Relaxed structures from a DFT study of the reaction C4H9S* + H2 → BuSH + H* at a full inhibitor layer of butanethiol (bound by BuSH → C4H9S* + ½ H2; 5.6 per nm²) on bare TiN(100)

They can include metastable forms and reference structures, such as a clean host or a free molecule. Learned potentials proposed many of the starting structures, and made any amorphous part.

A slab (C36H82N80S9Ti80), relaxed in r2SCAN+rVV10 with the first 80 atoms held:
287
Lattice="13.3585 0 0 0 13.3585 0 0 0 30" pbc="T T F"
N 0 0 6
N 6.679 0 6
Ti 4.676 0.668 6
Ti 11.355 0.668 6
N 2.672 1.336 6
N 9.351 1.336 6
Ti 0.668 2.004 6
Ti 7.347 2.004 6
N 5.343 2.672 6
N 12.023 2.672 6
Ti 3.34 3.34 6
Ti 10.019 3.34 6
N 1.336 4.008 6
N 8.015 4.008 6
Ti 6.011 4.676 6
Ti 12.691 4.676 6
N 4.008 5.343 6
N 10.687 5.343 6
Ti 2.004 6.011 6
Ti 8.683 6.011 6
N 0 6.679 6
N 6.679 6.679 6
Ti 4.676 7.347 6
Ti 11.355 7.347 6
N 2.672 8.015 6
N 9.351 8.015 6
Ti 0.668 8.683 6
Ti 7.347 8.683 6
N 5.343 9.351 6
N 12.023 9.351 6
Ti 3.34 10.019 6
Ti 10.019 10.019 6
N 1.336 10.687 6
N 8.015 10.687 6
Ti 6.011 11.355 6
Ti 12.691 11.355 6
N 4.008 12.023 6
N 10.687 12.023 6
Ti 2.004 12.691 6
Ti 8.683 12.691 6
Ti 0 0 8.112
Ti 6.679 0 8.112
N 4.676 0.668 8.112
N 11.355 0.668 8.112
Ti 2.672 1.336 8.112
Ti 9.351 1.336 8.112
N 0.668 2.004 8.112
N 7.347 2.004 8.112
Ti 5.343 2.672 8.112
Ti 12.023 2.672 8.112
N 3.34 3.34 8.112
N 10.019 3.34 8.112
Ti 1.336 4.008 8.112
Ti 8.015 4.008 8.112
N 6.011 4.676 8.112
N 12.691 4.676 8.112
Ti 4.008 5.343 8.112
Ti 10.687 5.343 8.112
N 2.004 6.011 8.112
N 8.683 6.011 8.112
Ti 0 6.679 8.112
Ti 6.679 6.679 8.112
N 4.676 7.347 8.112
N 11.355 7.347 8.112
Ti 2.672 8.015 8.112
Ti 9.351 8.015 8.112
N 0.668 8.683 8.112
N 7.347 8.683 8.112
Ti 5.343 9.351 8.112
Ti 12.023 9.351 8.112
N 3.34 10.019 8.112
N 10.019 10.019 8.112
Ti 1.336 10.687 8.112
Ti 8.015 10.687 8.112
N 6.011 11.355 8.112
N 12.691 11.355 8.112
Ti 4.008 12.023 8.112
Ti 10.687 12.023 8.112
N 2.004 12.691 8.112
N 8.683 12.691 8.112
Ti 11.36 0.644 10.224
Ti 4.673 0.665 10.244
Ti 0.65 1.988 10.239
Ti 7.363 2.015 10.229
Ti 3.339 3.341 10.236
Ti 10.006 3.332 10.22
Ti 5.99 4.67 10.233
Ti 12.702 4.661 10.25
N 10.685 5.344 10.231
Ti 1.984 5.992 10.236
Ti 8.666 6.035 10.204
Ti 4.685 7.355 10.225
Ti 11.347 7.361 10.211
Ti 0.686 8.674 10.23
Ti 7.332 8.692 10.236
Ti 3.334 10.012 10.234
Ti 10.027 10.033 10.213
Ti 12.676 11.336 10.224
Ti 6.034 11.374 10.232
N 10.686 12.021 10.214
Ti 2.022 12.691 10.227
Ti 8.697 12.698 10.243
N 6.689 0.015 10.28
N 2.667 1.34 10.268
N 9.363 1.336 10.275
N 5.347 2.664 10.274
N 12.011 2.664 10.273
N 1.331 3.988 10.282
N 8.005 4.025 10.262
N 3.996 5.35 10.269
N 6.672 6.68 10.264
N 13.349 6.673 10.265
N 2.674 8 10.271
N 9.34 8.032 10.257
N 12.032 9.337 10.264
N 5.341 9.367 10.269
N 1.335 10.686 10.263
N 8.024 10.691 10.277
N 4.019 12.015 10.273
N 0.008 13.336 10.27
Ti 10.687 5.352 12.212
N 8.725 6.065 12.234
N 10.08 10.033 12.228
N 4.621 0.641 12.308
N 11.392 0.6 12.25
N 0.589 1.943 12.294
N 7.423 2.06 12.262
N 3.395 3.368 12.265
N 9.978 3.417 12.261
N 5.944 4.653 12.299
N 1.921 5.963 12.287
N 11.277 7.328 12.252
N 4.729 7.383 12.26
N 0.723 8.702 12.283
N 7.281 8.666 12.301
N 3.275 9.981 12.288
N 12.647 11.294 12.255
N 6.092 11.401 12.266
N 2.069 12.715 12.263
Ti 6.707 0.042 12.399
Ti 2.666 1.353 12.379
Ti 9.395 1.368 12.391
Ti 5.361 2.648 12.382
Ti 11.997 2.642 12.38
Ti 1.313 3.965 12.39
Ti 7.989 4.068 12.362
Ti 3.997 5.356 12.374
Ti 6.683 6.676 12.376
Ti 13.349 6.665 12.378
Ti 2.683 7.99 12.372
Ti 9.325 8.053 12.372
Ti 12.045 9.3 12.357
Ti 5.34 9.379 12.378
Ti 1.338 10.694 12.377
Ti 8.038 10.682 12.389
Ti 4.034 12.011 12.375
Ti 10.696 12.013 12.428
N 8.692 12.706 12.396
Ti 0.017 13.302 12.373
N 12.67 4.659 12.453
H 10.773 12.083 14.149
S 6.312 1.442 14.531
S 10.767 1.867 14.537
S 2.284 2.713 14.514
S 7.585 5.528 14.519
S 3.581 6.748 14.51
S 12.905 7.908 14.515
S 8.977 9.473 14.503
S 4.925 10.771 14.51
S 0.929 12.018 14.508
H 10.294 4.214 14.857
H 10.729 6.939 14.958
H 1.414 5.896 15.144
H 12.181 10.997 15.065
H 4.173 0.555 15.212
H 0.167 1.781 15.244
H 5.425 4.7 15.218
H 6.8 8.707 15.227
H 2.755 9.924 15.158
H 8.943 3.196 15.318
C 10.028 3.298 15.394
C 11.654 7.067 15.538
C 13.087 11.24 15.628
C 5.118 0.762 15.727
C 1.136 1.971 15.716
C 6.385 4.867 15.719
C 2.36 6.061 15.67
C 7.76 8.897 15.72
C 3.704 10.095 15.678
H 12.041 6.071 15.781
H 1.553 0.997 15.986
H 6.76 3.891 16.037
H 2.734 5.082 15.979
H 4.08 9.118 15.993
H 0.176 10.3 15.963
H 8.12 7.943 16.11
H 5.524 13.163 16.06
H 7.202 10.852 16.416
H 12.228 13.028 16.443
H 1.724 7.922 16.527
H 10.882 8.803 16.522
H 3.067 11.96 16.526
H 4.442 2.629 16.55
H 5.83 6.762 16.57
H 0.438 3.765 16.671
H 8.124 1.755 16.84
C 10.453 3.411 16.849
C 11.377 7.867 16.803
C 7.613 9.926 16.833
C 12.75 12.135 16.808
C 4.907 1.703 16.905
C 0.985 2.855 16.943
H 11.537 3.559 16.894
C 6.22 5.798 16.912
C 2.162 6.979 16.867
C 3.517 11.023 16.869
H 8.607 10.176 17.224
H 10.511 1.317 17.309
H 5.879 1.977 17.327
H 1.975 3.188 17.277
H 9.994 4.323 17.251
H 3.139 7.221 17.299
H 12.331 8.146 17.264
H 4.5 11.277 17.282
H 0.317 12.479 17.285
H 7.204 5.995 17.356
H 9.604 6.774 17.352
H 10.945 11.115 17.363
H 4.311 5.027 17.535
H 0.305 6.098 17.508
H 3.066 0.824 17.588
H 5.729 9.212 17.588
H 1.676 10.146 17.556
H 12.702 1.709 17.732
C 10.054 2.223 17.718
C 8.548 2.024 17.809
C 10.534 7.114 17.824
C 11.891 11.404 17.834
C 1.28 6.354 17.941
C 4.051 1.072 17.997
C 5.296 5.217 17.977
C 6.731 9.431 17.973
C 2.659 10.404 17.966
C 0.282 2.14 18.092
H 11.068 6.207 18.132
H 12.391 10.469 18.115
H 8.051 2.937 18.153
H 4.498 0.119 18.297
H 5.676 4.24 18.292
H 1.723 5.406 18.264
H 3.11 9.458 18.285
H 0.897 1.291 18.411
H 7.124 8.481 18.35
H 8.299 1.224 18.51
H 10.474 2.366 18.719
H 9.68 8.87 18.767
H 6.27 11.402 18.758
H 11.084 13.148 18.845
H 4.774 7.11 18.907
H 0.636 8.214 18.861
H 2.022 12.264 18.888
H 3.456 2.929 18.957
H 12.739 3.897 18.993
C 10.222 7.964 19.048
C 1.084 7.26 19.15
C 6.643 10.437 19.113
C 11.624 12.23 19.085
C 3.893 1.963 19.221
C 5.152 6.124 19.191
C 2.487 11.317 19.173
C 0.014 3.053 19.28
H 11.142 8.275 19.549
H 2.041 7.482 19.63
H 7.629 10.612 19.553
H 3.452 11.55 19.629
H 12.562 12.516 19.57
H 4.863 2.161 19.687
H 0.945 3.463 19.68
H 6.117 6.275 19.683
H 9.613 7.421 19.774
H 11.029 11.672 19.811
H 4.465 5.701 19.927
H 0.435 6.795 19.895
H 5.978 10.091 19.907
H 1.859 10.852 19.936
H 3.251 1.499 19.973
H 12.87 2.518 20.088
